Relaxed surfaces of Ti2N (I41/amd)

Miller indices refer to the conventional cell with roughly a = 4.1 Å, c = 8.8 Å. A slab's termination, or an adsorbate's site, needn't be the most stable one. Unless it was free, the lattice is the bulk crystal's, which may come from another functional.

A (100) slab (8 N and 16 Ti atoms), relaxed in r2SCAN:
24
Lattice="4.1276 0 0 0 8.8564 0 0 0 20.8914" pbc="T T F"
N 3.096 1.116 7.25
N 1.032 7.74 7.25
Ti 3.096 3.151 7.427
Ti 1.032 5.706 7.427
Ti 1.032 0.903 7.484
Ti 3.096 7.953 7.484
Ti 3.096 1.245 9.436
N 3.096 3.306 9.422
Ti 1.032 3.478 9.355
Ti 3.096 5.379 9.355
N 1.032 5.55 9.422
Ti 1.032 7.611 9.436
Ti 1.032 0.951 11.536
N 3.096 1.122 11.469
Ti 3.096 3.183 11.456
Ti 1.032 5.674 11.456
N 1.032 7.734 11.469
Ti 3.096 7.906 11.536
Ti 1.032 3.525 13.407
Ti 3.096 5.332 13.407
Ti 3.096 1.277 13.464
Ti 1.032 7.579 13.464
N 3.096 3.312 13.642
N 1.032 5.545 13.642

A (100) slab with Cl added as an adsorbate (1 Cl, 16 N and 32 Ti atoms), relaxed in r2SCAN with the first 24 atoms held:
49
Lattice="8.2552 0 0 0 8.8564 0 0 0 20.8914" pbc="T T F"
N 3.096 1.116 6
N 7.223 1.116 6
N 1.032 7.74 6
N 5.16 7.74 6
Ti 1.032 0.903 6.234
Ti 5.16 0.903 6.234
Ti 3.096 3.151 6.177
Ti 7.223 3.151 6.177
Ti 1.032 5.706 6.177
Ti 5.16 5.706 6.177
Ti 3.096 7.953 6.234
Ti 7.223 7.953 6.234
Ti 1.032 3.478 8.105
Ti 5.16 3.478 8.105
Ti 3.096 5.379 8.105
Ti 7.223 5.379 8.105
Ti 3.096 1.245 8.186
Ti 7.223 1.245 8.186
N 3.096 3.306 8.172
N 7.223 3.306 8.172
N 1.032 5.55 8.172
N 5.16 5.55 8.172
Ti 1.032 7.611 8.186
Ti 5.16 7.611 8.186
N 3.096 1.12 10.225
N 7.223 1.115 10.227
Ti 3.096 3.172 10.194
Ti 7.223 3.183 10.205
Ti 1.011 5.681 10.203
Ti 5.181 5.681 10.203
N 1.026 7.729 10.243
N 5.166 7.729 10.243
Ti 3.096 7.905 10.205
Ti 1.037 0.949 10.296
Ti 5.154 0.949 10.296
Ti 7.223 7.912 10.34
Ti 1.032 3.525 12.134
Ti 5.159 3.525 12.134
Ti 3.096 5.297 12.095
Ti 3.096 1.272 12.241
Ti 7.223 1.306 12.21
Ti 7.223 5.348 12.184
Ti 1.221 7.586 12.246
Ti 4.971 7.586 12.246
N 3.096 3.296 12.372
N 7.223 3.329 12.398
N 1.054 5.547 12.375
N 5.138 5.547 12.375
Cl 3.096 8.302 13.967

A (100) slab with Cl added as an adsorbate (1 Cl, 16 N and 32 Ti atoms), relaxed in r2SCAN with the first 24 atoms held:
49
Lattice="8.2552 0 0 0 8.8564 0 0 0 20.8914" pbc="T T F"
N 3.096 1.116 6
N 7.223 1.116 6
N 1.032 7.74 6
N 5.16 7.74 6
Ti 1.032 0.903 6.234
Ti 5.16 0.903 6.234
Ti 3.096 3.151 6.177
Ti 7.223 3.151 6.177
Ti 1.032 5.706 6.177
Ti 5.16 5.706 6.177
Ti 3.096 7.953 6.234
Ti 7.223 7.953 6.234
Ti 1.032 3.478 8.105
Ti 5.16 3.478 8.105
Ti 3.096 5.379 8.105
Ti 7.223 5.379 8.105
Ti 3.096 1.245 8.186
Ti 7.223 1.245 8.186
N 3.096 3.306 8.172
N 7.223 3.306 8.172
N 1.032 5.55 8.172
N 5.16 5.55 8.172
Ti 1.032 7.611 8.186
Ti 5.16 7.611 8.186
N 3.098 1.121 10.218
N 7.218 1.12 10.244
Ti 3.117 3.186 10.202
Ti 7.207 3.17 10.198
Ti 1.048 5.687 10.198
Ti 5.138 5.671 10.202
N 1.037 7.736 10.244
N 5.157 7.735 10.218
Ti 5.165 0.946 10.324
Ti 1.028 0.952 10.272
Ti 3.091 7.91 10.324
Ti 7.227 7.904 10.272
Ti 1.034 3.539 12.097
Ti 7.222 5.318 12.097
Ti 3.075 1.297 12.199
Ti 5.162 3.52 12.165
Ti 3.093 5.336 12.165
Ti 5.18 7.559 12.199
Ti 7.344 1.266 12.274
Ti 0.912 7.59 12.274
N 3.09 3.317 12.39
N 7.238 3.304 12.367
N 5.165 5.539 12.39
N 1.017 5.553 12.367
Cl 0 0 14.186

A (100) slab (16 N and 32 Ti atoms), relaxed in HSE06+D4 with the first 24 atoms held:
48
Lattice="8.2552 0 0 0 8.8564 0 0 0 20.8914" pbc="T T F"
N 3.096 1.116 6
N 7.223 1.116 6
N 1.032 7.74 6
N 5.16 7.74 6
Ti 1.032 0.903 6.234
Ti 5.16 0.903 6.234
Ti 3.096 3.151 6.177
Ti 7.223 3.151 6.177
Ti 1.032 5.706 6.177
Ti 5.16 5.706 6.177
Ti 3.096 7.953 6.234
Ti 7.223 7.953 6.234
Ti 1.032 3.478 8.105
Ti 5.16 3.478 8.105
Ti 3.096 5.379 8.105
Ti 7.223 5.379 8.105
Ti 3.096 1.245 8.186
Ti 7.223 1.245 8.186
N 3.096 3.306 8.172
N 7.223 3.306 8.172
N 1.032 5.55 8.172
N 5.16 5.55 8.172
Ti 1.032 7.611 8.186
Ti 5.16 7.611 8.186
N 3.096 1.119 10.191
N 7.223 1.119 10.191
Ti 3.096 3.169 10.167
Ti 7.223 3.169 10.167
Ti 1.032 5.687 10.167
Ti 5.16 5.687 10.167
N 1.032 7.737 10.191
N 5.16 7.737 10.191
Ti 1.032 0.942 10.27
Ti 5.16 0.942 10.27
Ti 3.096 7.914 10.27
Ti 7.223 7.914 10.27
Ti 1.032 3.541 12.081
Ti 5.16 3.541 12.081
Ti 3.096 5.315 12.081
Ti 7.223 5.315 12.081
Ti 3.096 1.296 12.16
Ti 7.223 1.296 12.16
Ti 1.032 7.561 12.16
Ti 5.16 7.561 12.16
N 3.096 3.315 12.327
N 7.223 3.315 12.327
N 1.032 5.541 12.327
N 5.16 5.541 12.327

A (100) slab with Cl added as an adsorbate (1 Cl, 16 N and 32 Ti atoms), relaxed in HSE06+D4 with the first 24 atoms held:
49
Lattice="8.2552 0 0 0 8.8564 0 0 0 20.8914" pbc="T T F"
N 3.096 1.116 6
N 7.223 1.116 6
N 1.032 7.74 6
N 5.16 7.74 6
Ti 1.032 0.903 6.234
Ti 5.16 0.903 6.234
Ti 3.096 3.151 6.177
Ti 7.223 3.151 6.177
Ti 1.032 5.706 6.177
Ti 5.16 5.706 6.177
Ti 3.096 7.953 6.234
Ti 7.223 7.953 6.234
Ti 1.032 3.478 8.105
Ti 5.16 3.478 8.105
Ti 3.096 5.379 8.105
Ti 7.223 5.379 8.105
Ti 3.096 1.245 8.186
Ti 7.223 1.245 8.186
N 3.096 3.306 8.172
N 7.223 3.306 8.172
N 1.032 5.55 8.172
N 5.16 5.55 8.172
Ti 1.032 7.611 8.186
Ti 5.16 7.611 8.186
N 3.096 1.119 10.202
N 7.223 1.113 10.2
Ti 3.096 3.157 10.154
Ti 7.223 3.166 10.166
Ti 1.009 5.694 10.163
Ti 5.182 5.694 10.163
N 1.027 7.728 10.22
N 5.164 7.728 10.22
Ti 3.096 7.914 10.183
Ti 1.035 0.937 10.273
Ti 5.157 0.937 10.273
Ti 7.223 7.925 10.313
Ti 3.096 5.284 12.016
Ti 1.033 3.542 12.058
Ti 5.158 3.542 12.058
Ti 7.223 5.324 12.11
Ti 3.096 1.28 12.182
Ti 7.223 1.324 12.156
Ti 1.225 7.571 12.19
Ti 4.966 7.571 12.19
N 3.096 3.299 12.304
N 7.223 3.33 12.332
N 1.059 5.543 12.307
N 5.133 5.543 12.307
Cl 3.096 8.336 13.906

A (100) slab with Cl added as an adsorbate (1 Cl, 16 N and 32 Ti atoms), relaxed in HSE06+D4 with the first 24 atoms held:
49
Lattice="8.2552 0 0 0 8.8564 0 0 0 20.8914" pbc="T T F"
N 3.096 1.116 6
N 7.223 1.116 6
N 1.032 7.74 6
N 5.16 7.74 6
Ti 1.032 0.903 6.234
Ti 5.16 0.903 6.234
Ti 3.096 3.151 6.177
Ti 7.223 3.151 6.177
Ti 1.032 5.706 6.177
Ti 5.16 5.706 6.177
Ti 3.096 7.953 6.234
Ti 7.223 7.953 6.234
Ti 1.032 3.478 8.105
Ti 5.16 3.478 8.105
Ti 3.096 5.379 8.105
Ti 7.223 5.379 8.105
Ti 3.096 1.245 8.186
Ti 7.223 1.245 8.186
N 3.096 3.306 8.172
N 7.223 3.306 8.172
N 1.032 5.55 8.172
N 5.16 5.55 8.172
Ti 1.032 7.611 8.186
Ti 5.16 7.611 8.186
Ti 1.027 0.943 10.246
N 3.098 1.122 10.196
N 7.217 1.121 10.22
Ti 3.118 3.17 10.163
Ti 7.209 3.157 10.158
Ti 1.046 5.7 10.158
Ti 5.137 5.687 10.163
N 1.038 7.735 10.22
N 5.157 7.735 10.196
Ti 7.229 7.913 10.246
Ti 5.165 0.931 10.304
Ti 3.091 7.925 10.304
Ti 1.032 3.551 12.027
Ti 7.224 5.305 12.027
Ti 3.073 1.316 12.148
Ti 5.162 3.539 12.089
Ti 3.093 5.317 12.089
Ti 5.182 7.54 12.148
Ti 7.352 1.278 12.218
Ti 0.903 7.578 12.218
N 3.091 3.32 12.325
N 7.241 3.309 12.3
N 1.015 5.547 12.3
N 5.164 5.536 12.325
Cl 0 0 14.111
